Relaxed structures from a DFT study of Cr on Zr's site in HfZrO4 (P21)

They can include metastable forms and reference structures, such as a clean host or a free molecule. Learned potentials proposed many of the starting structures, and made any amorphous part.

A periodic cell (CrHf16O64Zr15, charge -2, net moment 4 μB), relaxed in HSE06:
96
Lattice="-0.0046 0 10.5321 10.0993 0 5.2652 -0.0023 10.1551 5.266" pbc="T T T"
O 2.196 0.363 1.912
Cr 1.317 2.413 2.399
O 2.897 3.257 3.371
O 0.188 6.399 3.841
O 0.213 1.323 3.898
O 5.26 1.276 3.866
O 0.034 3.943 4.175
O 2.896 0.699 4.572
O 7.921 0.721 4.569
O 2.863 5.787 4.566
Hf 3.849 2.541 5.066
Hf 6.23 0.007 5.447
Hf 1.163 0.055 5.419
Hf 1.155 5.092 5.435
O 7.185 3.236 5.95
O 2.133 8.218 5.897
O 2.168 3.266 5.975
O 4.854 1.266 6.486
O 9.95 1.293 6.486
O 4.861 6.343 6.462
O 4.848 3.816 6.684
O 2.164 0.725 7.194
O 7.24 0.729 7.19
O 2.151 5.776 7.218
O 7.216 5.787 7.188
Zr 6.215 2.545 7.725
Zr 1.176 2.565 7.746
Zr 1.19 7.643 7.71
Zr 6.242 7.599 7.731
Zr 3.866 0.014 8.063
Zr 8.983 0.079 8.064
Zr 3.85 5.084 8.074
Zr 8.954 5.062 8.058
Zr 3.884 10.117 8.079
O 2.888 3.246 8.609
O 7.893 3.257 8.601
O 2.916 8.241 8.592
O 7.923 8.359 8.591
O 0.176 1.299 9.133
O 5.234 1.268 9.124
O 5.22 6.342 9.103
O 0.173 6.377 9.114
O 0.213 3.826 9.303
O 5.227 3.814 9.337
O 0.206 8.922 9.3
O 5.244 8.874 9.341
O 2.854 0.743 9.829
O 7.918 0.731 9.82
O 2.861 5.779 9.848
O 7.874 5.867 9.812
Hf 8.919 7.632 10.346
Hf 3.855 2.552 10.383
Hf 8.937 2.561 10.356
Hf 3.864 7.595 10.374
Hf 6.226 0.003 10.697
Hf 6.231 5.082 10.698
Hf 1.152 5.056 10.751
O 7.246 3.289 11.25
O 7.228 8.346 11.231
O 2.186 8.374 11.218
O 2.198 3.293 11.259
O 4.851 1.269 11.747
O 4.877 6.345 11.721
O 9.893 6.361 11.736
O 9.9 1.306 11.766
O 9.891 8.898 11.924
O 4.881 3.805 11.953
O 9.922 3.826 11.99
O 4.872 8.887 11.961
O 7.215 0.728 12.453
O 2.172 5.845 12.459
O 7.228 5.8 12.461
Zr 6.236 2.552 13.011
Zr 6.24 7.618 13.004
Zr 1.165 7.666 12.978
Zr 8.917 0.039 13.34
Zr 3.812 5.024 13.338
Zr 8.928 5.098 13.338
O 7.926 3.274 13.89
O 2.878 8.35 13.859
O 7.931 8.355 13.863
O 5.211 6.341 14.368
O 5.243 3.811 14.591
O 0.175 8.918 14.563
O 5.237 8.889 14.591
O 7.897 5.837 15.093
Hf 3.87 7.592 15.606
Hf 8.93 7.645 15.605
Hf 8.947 2.57 15.66
Hf 6.223 5.067 15.968
Hf 1.171 10.147 15.979
O 7.239 8.352 16.498
O 9.926 6.419 17.009
O 9.747 3.922 17.077
O 4.872 8.868 17.203
O 9.907 8.938 17.185

A periodic cell (CrHf16O64Zr15, charge -4, net moment 4 μB), relaxed in HSE06:
96
Lattice="-0.0046 0 10.5321 10.0993 0 5.2652 -0.0023 10.1551 5.266" pbc="T T T"
O 2.116 0.415 1.953
Cr 1.991 2.28 2.619
Zr 3.889 0.055 2.851
O 2.577 3.799 3.72
O 0.175 6.366 3.774
O 5.395 1.231 3.967
O 0.203 1.271 3.985
O 7.938 0.684 4.583
O 2.932 0.533 4.708
Hf 3.802 2.444 4.918
Hf 1.326 4.921 5.325
Hf 1.125 0.018 5.458
Hf 6.241 0.007 5.48
O 7.181 3.231 5.947
O 2.17 8.307 5.937
O 2.189 3.133 6.038
O 9.829 1.2 6.461
O 4.83 1.297 6.503
O 4.874 6.388 6.464
O 4.888 3.871 6.709
O 7.217 0.708 7.22
O 2.186 5.722 7.164
O 7.219 5.787 7.185
O 2.115 0.669 7.259
Zr 6.193 2.548 7.723
Zr 1.205 7.585 7.684
Zr 6.236 7.623 7.741
Zr 1.183 2.535 7.788
Zr 3.865 0.05 8.065
Zr 9.022 0.085 8.075
Zr 8.948 5.017 8.051
Zr 3.869 5.086 8.076
O 2.908 3.244 8.62
O 7.868 3.227 8.609
O 2.901 8.233 8.581
O 7.931 8.333 8.594
O 5.227 1.291 9.131
O 0.159 6.343 9.073
O 5.225 6.35 9.107
O 0.179 1.282 9.169
O 0.22 3.806 9.315
O 0.208 8.878 9.313
O 5.253 8.868 9.347
O 5.232 3.827 9.361
O 10.041 3.936 9.486
O 7.91 0.731 9.822
O 2.848 5.806 9.824
O 7.858 5.855 9.81
O 2.853 0.767 9.873
Hf 3.841 7.621 10.35
Hf 8.924 2.532 10.388
Hf 3.862 2.571 10.409
Hf 8.955 7.568 10.353
Hf 1.142 0.007 10.747
Hf 6.251 0.011 10.702
Hf 6.224 5.098 10.712
Hf 1.166 5.037 10.764
O 2.237 3.357 11.242
O 2.164 8.338 11.23
O 7.254 8.323 11.233
O 7.232 3.304 11.277
O 4.923 1.29 11.718
O 9.955 6.291 11.669
O 4.893 6.394 11.721
O 9.87 1.28 11.824
O 9.956 3.778 12.008
O 4.848 3.866 11.977
O 9.901 8.837 11.952
O 4.877 8.913 11.966
O 2.212 5.897 12.434
O 7.225 0.719 12.466
O 7.247 5.815 12.464
Zr 6.167 2.556 13.029
Zr 1.18 7.658 12.998
Zr 6.264 7.651 12.991
Zr 8.942 5.05 13.308
Zr 8.902 0.025 13.375
Zr 3.841 5.16 13.386
O 7.914 3.255 13.897
O 2.895 8.402 13.863
O 7.937 8.356 13.874
O 5.253 6.38 14.39
O 5.2 3.816 14.564
O 0.185 8.891 14.594
O 5.264 8.93 14.576
O 7.906 5.81 15.094
O 2.867 6.031 15.109
Hf 8.932 7.609 15.603
Hf 3.895 7.703 15.642
Hf 8.954 2.555 15.69
Hf 6.22 5.068 15.984
O 7.247 8.341 16.496
O 9.944 6.403 16.985
O 9.747 3.908 17.076
O 4.896 8.921 17.211
O 9.898 8.912 17.207

A periodic cell (CrHf16O64Zr15, charge +2), relaxed in DD-RSH-CAM:
96
Lattice="-0.0046 0 10.5321 10.0993 0 5.2652 -0.0023 10.1551 5.266" pbc="T T T"
O 2.146 0.939 1.871
Cr 1.248 2.39 2.308
O 2.299 3.145 3.19
O 0.24 1.607 3.433
O 5.202 1.253 3.827
O 0.164 6.374 3.855
O 2.845 0.758 4.496
O 2.823 5.84 4.513
Hf 3.885 2.429 5.228
Hf 1.173 5.088 5.484
O 2.229 3.315 5.938
O 7.305 3.321 6.018
O 2.273 8.486 6.049
O 9.918 1.223 6.293
O 4.89 6.315 6.444
O 4.91 1.231 6.472
O 4.905 3.767 6.737
O 2.292 0.764 7.141
O 7.278 0.775 7.11
O 7.236 5.796 7.167
O 2.222 5.891 7.184
Zr 1.216 2.488 7.72
Zr 1.182 7.635 7.742
Zr 6.279 7.556 7.73
Zr 6.254 2.534 7.766
Zr 8.924 0.033 7.974
Zr 3.857 5.066 8.068
Zr 3.909 10.103 8.062
Zr 8.929 5.036 8.151
O 2.815 3.316 8.635
O 7.903 8.376 8.622
O 7.867 3.295 8.651
O 2.836 8.4 8.665
O 0.109 1.253 8.957
O 5.24 1.248 9.104
O 5.191 6.344 9.099
O 0.176 6.393 9.119
O 5.204 8.884 9.333
O 0.192 9.028 9.315
O 5.202 3.8 9.364
O 0.038 3.822 9.505
O 7.964 0.776 9.731
O 9.99 4.001 9.654
O 2.831 0.758 9.769
O 2.839 5.809 9.835
O 7.832 5.904 9.775
Hf 3.868 2.497 10.353
Hf 8.851 2.563 10.436
Hf 3.885 7.577 10.36
Hf 8.928 7.607 10.365
Hf 1.211 5.004 10.74
Hf 6.225 5.083 10.692
Hf 1.304 10.049 10.743
Hf 6.244 10.102 10.689
O 2.133 3.142 11.207
O 7.214 3.34 11.282
O 2.256 8.336 11.306
O 7.28 8.387 11.264
O 10.03 1.233 11.55
O 4.864 1.226 11.716
O 4.88 6.337 11.746
O 9.917 6.352 11.752
O 9.958 8.887 11.94
O 4.791 3.785 12
O 4.92 8.859 11.98
O 9.958 3.774 12.151
O 0.112 3.639 12.286
O 7.3 0.845 12.352
O 2.218 5.789 12.448
O 7.247 5.835 12.433
Zr 6.175 2.53 12.995
Zr 1.201 7.547 13.039
Zr 6.301 7.613 13.026
Zr 3.921 5.185 13.315
Zr 8.9 5.088 13.387
Zr 3.905 10.099 13.354
O 7.753 3.357 13.928
O 2.856 8.347 13.92
O 7.944 8.402 13.886
O 5.233 6.35 14.368
O 4.964 3.787 14.625
O 0.167 8.885 14.583
O 5.233 8.867 14.637
O 7.843 0.728 14.972
O 7.851 5.912 15.073
Hf 8.819 2.437 15.557
Hf 8.958 7.616 15.627
Hf 3.871 7.601 15.667
Hf 1.157 10.131 15.87
Hf 6.283 10.139 15.946
Hf 6.238 5.046 15.975
O 7.335 8.432 16.551
O 9.912 6.225 17.004
O 9.987 8.812 17.229
O 4.941 8.859 17.25
Zr 8.886 10.091 18.502

A periodic cell (CrHf16O64Zr15, net moment 2 μB), relaxed in DD-RSH-CAM:
96
Lattice="-0.0046 0 10.5321 10.0993 0 5.2652 -0.0023 10.1551 5.266" pbc="T T T"
O 2.193 0.845 1.888
Cr 1.318 2.434 2.279
O 2.591 3.196 3.269
O 5.205 1.251 3.799
O 0.232 1.397 3.752
O 0.147 6.389 3.818
O 2.869 0.707 4.533
O 7.882 0.761 4.523
O 2.814 5.816 4.526
Hf 3.807 2.476 5.105
Hf 1.182 0.014 5.4
Hf 1.156 5.077 5.46
O 2.203 3.308 5.993
O 7.287 3.332 6.008
O 2.228 8.418 6.004
O 4.877 1.262 6.427
O 9.988 1.282 6.435
O 4.868 6.332 6.438
O 4.883 3.795 6.723
O 2.211 0.769 7.147
O 7.276 0.779 7.138
O 7.226 5.808 7.172
O 2.196 5.859 7.185
Zr 6.23 2.532 7.737
Zr 1.165 7.618 7.737
Zr 6.249 7.575 7.738
Zr 1.188 2.522 7.759
Zr 8.967 0.07 8.054
Zr 8.93 5.031 8.098
Zr 3.845 5.068 8.067
Zr 3.872 10.124 8.05
O 7.856 3.286 8.635
O 2.836 8.367 8.621
O 7.885 8.393 8.621
O 2.822 3.305 8.654
O 5.209 1.25 9.073
O 0.142 1.27 9.074
O 5.177 6.341 9.088
O 0.143 6.359 9.095
O 0.163 8.928 9.328
O 5.196 8.88 9.35
O 0.105 3.809 9.447
O 5.199 3.797 9.363
O 10.054 3.971 9.552
O 2.826 0.76 9.78
O 7.913 0.751 9.783
O 2.814 5.821 9.828
O 7.837 5.889 9.785
Hf 3.874 2.501 10.365
Hf 8.911 2.536 10.372
Hf 3.844 7.596 10.368
Hf 8.905 7.611 10.354
Hf 6.226 5.067 10.698
Hf 6.23 10.129 10.695
Hf 1.182 5.025 10.753
O 2.214 3.241 11.284
O 7.256 3.32 11.274
O 2.201 8.394 11.253
O 7.247 8.374 11.255
O 4.885 1.238 11.695
O 9.936 1.264 11.697
O 4.859 6.326 11.719
O 9.909 6.358 11.722
O 4.86 3.783 11.986
O 4.89 8.873 11.981
O 9.938 8.905 11.957
O 9.957 3.802 12.093
O 0.004 3.709 12.156
O 7.254 0.768 12.412
O 7.236 5.827 12.437
O 2.197 5.855 12.434
Zr 6.225 2.523 12.995
Zr 1.167 7.613 12.992
Zr 6.252 7.604 13.016
Zr 3.829 5.066 13.306
Zr 3.852 10.129 13.315
Zr 8.888 5.072 13.359
O 7.837 3.308 13.928
O 2.826 8.367 13.894
O 7.902 8.391 13.887
O 5.179 6.324 14.34
O 5.075 3.784 14.622
O 0.153 8.905 14.597
O 5.202 8.866 14.62
O 7.84 5.87 15.067
Hf 3.851 7.586 15.626
Hf 8.912 7.608 15.615
Hf 8.894 2.495 15.657
Hf 1.17 10.14 15.937
Hf 6.247 10.12 15.949
Hf 6.204 5.053 15.969
O 7.265 8.375 16.526
O 9.899 6.29 16.98
O 4.898 8.864 17.243
O 9.924 8.87 17.214
Zr 8.901 10.146 18.567

A periodic cell (CrHf16O64Zr15, charge -1, net moment 3 μB), relaxed in DD-RSH-CAM:
96
Lattice="-0.0046 0 10.5321 10.0993 0 5.2652 -0.0023 10.1551 5.266" pbc="T T T"
O 2.222 0.711 1.903
Cr 1.265 2.357 2.266
O 2.762 3.238 3.336
O 5.219 1.25 3.811
O 0.206 1.353 3.781
O 0.147 6.388 3.817
O 2.867 0.71 4.549
O 7.899 0.767 4.549
O 2.816 5.825 4.548
Hf 3.798 2.512 5.052
Hf 1.17 0.025 5.408
Hf 1.151 5.07 5.446
O 2.189 3.3 6.001
O 7.251 3.313 5.992
O 2.206 8.359 5.981
O 4.873 1.266 6.437
O 10.004 1.289 6.446
O 4.867 6.342 6.443
O 4.871 3.812 6.713
O 2.192 0.756 7.165
O 7.27 0.774 7.155
O 2.178 5.833 7.196
O 7.227 5.815 7.174
Zr 6.215 2.537 7.725
Zr 1.174 7.616 7.734
Zr 6.245 7.583 7.741
Zr 1.18 2.537 7.753
Zr 8.954 0.053 8.062
Zr 8.932 5.037 8.073
Zr 3.837 5.068 8.07
Zr 3.873 10.125 8.059
O 2.84 3.284 8.639
O 7.847 3.286 8.632
O 2.85 8.335 8.616
O 7.886 8.4 8.621
O 0.154 1.28 9.095
O 5.211 1.257 9.082
O 5.177 6.339 9.081
O 0.142 6.361 9.096
O 0.165 8.916 9.333
O 0.141 3.815 9.39
O 5.197 3.802 9.357
O 5.206 8.87 9.362
O 10.077 3.953 9.51
O 7.907 0.742 9.798
O 2.84 0.753 9.794
O 2.819 5.805 9.835
O 7.833 5.899 9.795
Hf 3.862 2.518 10.374
Hf 8.915 2.541 10.357
Hf 3.843 7.587 10.372
Hf 8.901 7.616 10.354
Hf 6.222 5.069 10.697
Hf 6.23 10.145 10.701
Hf 1.16 5.027 10.762
O 2.195 8.392 11.246
O 2.194 3.239 11.272
O 7.26 3.317 11.273
O 7.247 8.379 11.261
O 4.89 1.254 11.704
O 9.928 1.283 11.712
O 4.876 6.337 11.705
O 9.907 6.357 11.719
O 4.874 3.79 11.974
O 4.885 8.877 11.982
O 9.934 8.901 11.962
O 9.943 3.812 12.057
O 7.251 0.763 12.426
O 7.236 5.824 12.443
O 2.188 5.854 12.443
Zr 6.231 2.534 13.004
Zr 1.163 7.628 12.989
Zr 6.233 7.596 13.012
Zr 8.907 0.011 13.327
Zr 3.783 4.996 13.338
Zr 8.897 5.075 13.347
Zr 3.855 10.146 13.313
O 7.875 3.297 13.919
O 2.832 8.374 13.887
O 7.898 8.381 13.885
O 5.173 6.32 14.343
O 5.168 3.786 14.617
O 0.155 8.905 14.599
O 5.207 8.872 14.615
O 7.857 5.86 15.073
Hf 3.856 7.584 15.613
Hf 8.909 7.618 15.617
Hf 8.919 2.541 15.673
Hf 6.206 5.061 15.966
Hf 1.192 10.128 15.955
Hf 6.238 10.13 15.956
O 7.254 8.373 16.524
O 9.913 6.353 16.981
O 4.895 8.871 17.241
O 9.921 8.902 17.22
O 9.945 3.803 17.29

A periodic cell (CrHf16O64Zr15, charge -2, net moment 4 μB), relaxed in DD-RSH-CAM:
96
Lattice="-0.0046 0 10.5321 10.0993 0 5.2652 -0.0023 10.1551 5.266" pbc="T T T"
O 2.228 0.404 1.885
Cr 1.306 2.412 2.408
O 2.884 3.283 3.398
O 5.242 1.27 3.842
O 0.168 6.39 3.815
O 0.184 1.306 3.889
O 0.009 3.942 4.196
O 2.877 0.717 4.556
O 7.902 0.743 4.553
O 2.843 5.807 4.55
Hf 3.844 2.528 5.071
Hf 1.166 0.042 5.419
Hf 1.161 5.077 5.436
O 2.151 8.235 5.915
O 2.185 3.284 5.993
O 7.203 3.255 5.967
O 4.879 6.337 6.439
O 4.874 1.258 6.466
O 9.957 1.275 6.466
O 4.868 3.81 6.708
O 2.184 0.748 7.179
O 7.261 0.75 7.176
O 2.171 5.796 7.203
O 7.237 5.809 7.172
Zr 6.22 2.53 7.726
Zr 1.193 7.624 7.712
Zr 6.248 7.587 7.734
Zr 1.18 2.549 7.753
Zr 3.861 0.001 8.057
Zr 8.976 0.06 8.063
Zr 8.944 5.05 8.056
Zr 3.846 5.071 8.07
Zr 3.882 10.106 8.076
O 2.87 3.269 8.622
O 7.872 3.279 8.615
O 2.892 8.269 8.604
O 7.902 8.381 8.606
O 0.16 1.29 9.114
O 5.218 1.26 9.1
O 5.201 6.336 9.077
O 0.15 6.367 9.086
O 0.198 3.816 9.323
O 0.19 8.911 9.319
O 5.211 3.808 9.357
O 5.227 8.867 9.362
O 2.838 0.764 9.809
O 7.896 0.75 9.804
O 2.844 5.799 9.829
O 7.853 5.887 9.798
Hf 8.914 7.618 10.349
Hf 3.854 2.539 10.382
Hf 8.927 2.546 10.363
Hf 3.857 7.585 10.372
Hf 1.161 5.043 10.745
Hf 6.237 5.072 10.697
Hf 6.234 10.15 10.709
O 2.203 8.392 11.234
O 7.247 8.365 11.245
O 2.223 3.314 11.27
O 7.262 3.309 11.267
O 4.873 1.265 11.726
O 4.897 6.343 11.695
O 9.91 6.35 11.714
O 9.916 1.298 11.75
O 9.914 8.887 11.948
O 4.898 3.799 11.977
O 9.942 3.817 12.013
O 4.89 8.881 11.985
O 7.237 0.75 12.439
O 7.248 5.822 12.448
O 2.192 5.86 12.445
Zr 6.242 2.539 13.016
Zr 6.244 7.606 13.005
Zr 1.169 7.65 12.98
Zr 8.914 0.026 13.34
Zr 3.808 5.01 13.339
Zr 8.921 5.081 13.332
O 7.908 3.296 13.905
O 2.857 8.372 13.873
O 7.91 8.374 13.878
O 5.194 6.335 14.345
O 5.229 3.803 14.613
O 0.157 8.908 14.583
O 5.219 8.882 14.611
O 7.881 5.853 15.078
Hf 3.864 7.58 15.606
Hf 8.925 7.631 15.605
Hf 8.944 2.557 15.665
Hf 6.229 5.055 15.966
Hf 1.182 10.132 15.979
Hf 6.229 10.145 15.961
O 7.257 8.371 16.513
O 9.948 6.413 16.985
O 9.765 3.913 17.095
O 4.891 8.862 17.227
O 9.923 8.93 17.208

A periodic cell (CrHf16O64Zr15, charge -4, net moment 4 μB), relaxed in DD-RSH-CAM:
96
Lattice="-0.0046 0 10.5321 10.0993 0 5.2652 -0.0023 10.1551 5.266" pbc="T T T"
O 2.133 0.455 1.925
Cr 1.919 2.288 2.625
Zr 3.889 0.053 2.849
O 2.552 3.799 3.726
O 0.15 6.363 3.743
O 5.404 1.205 3.967
O 0.182 1.26 3.973
O 7.933 0.702 4.575
O 2.901 0.568 4.682
Hf 3.814 2.433 4.926
Hf 1.332 4.908 5.327
Hf 1.125 0.006 5.459
O 7.199 3.248 5.963
O 2.187 8.318 5.951
O 2.21 3.154 6.053
O 9.836 1.182 6.444
O 4.894 6.383 6.44
O 4.851 1.29 6.487
O 4.92 3.873 6.741
O 2.211 5.743 7.149
O 2.136 0.691 7.245
O 7.238 0.729 7.208
O 7.242 5.812 7.17
Zr 6.204 2.533 7.728
Zr 1.211 7.57 7.685
Zr 6.24 7.612 7.745
Zr 1.194 2.522 7.792
Zr 8.94 5.006 8.048
Zr 3.863 0.037 8.061
Zr 9.017 0.069 8.072
Zr 3.867 5.071 8.076
O 2.891 3.268 8.637
O 7.852 3.251 8.623
O 2.875 8.261 8.596
O 7.909 8.357 8.607
O 0.138 6.334 9.044
O 5.212 1.285 9.109
O 5.207 6.34 9.082
O 0.169 1.273 9.151
O 0.21 3.795 9.332
O 0.188 8.871 9.335
O 5.218 3.819 9.381
O 5.233 8.857 9.369
O 10.02 3.942 9.51
O 7.891 0.75 9.806
O 2.828 5.823 9.805
O 7.839 5.872 9.796
O 2.839 0.788 9.856
Hf 3.832 7.609 10.347
Hf 8.913 2.521 10.397
Hf 3.866 2.558 10.406
Hf 8.951 7.555 10.355
Hf 6.23 5.086 10.714
Hf 6.249 10.148 10.744
Hf 1.174 5.023 10.757
O 7.273 8.337 11.249
O 2.182 8.36 11.246
O 7.247 3.321 11.293
O 2.269 3.373 11.267
O 9.973 6.285 11.647
O 4.939 1.284 11.7
O 4.909 6.391 11.698
O 9.887 1.274 11.81
O 9.975 3.768 12.031
O 4.867 3.866 11.99
O 9.922 8.827 11.974
O 4.896 8.909 11.99
O 2.229 5.911 12.421
O 7.244 0.742 12.456
O 7.269 5.836 12.45
Zr 6.156 2.541 13.038
Zr 1.184 7.645 13
Zr 6.267 7.636 12.992
Zr 8.933 5.031 13.302
Zr 8.898 0.017 13.375
Zr 3.832 5.138 13.377
O 7.891 3.275 13.912
O 2.873 8.425 13.877
O 7.915 8.378 13.885
O 5.231 6.367 14.362
O 5.185 3.812 14.587
O 0.169 8.881 14.612
O 5.247 8.923 14.598
O 7.89 5.828 15.079
O 2.845 6.038 15.085
Hf 8.927 7.597 15.601
Hf 3.89 7.687 15.641
Hf 8.95 2.542 15.691
Hf 6.231 5.059 15.984
Hf 1.149 10.147 16.008
Hf 6.256 10.152 15.97
O 7.267 8.358 16.511
O 9.97 6.401 16.954
O 9.762 3.902 17.09
O 4.914 8.912 17.229
O 9.916 8.907 17.233
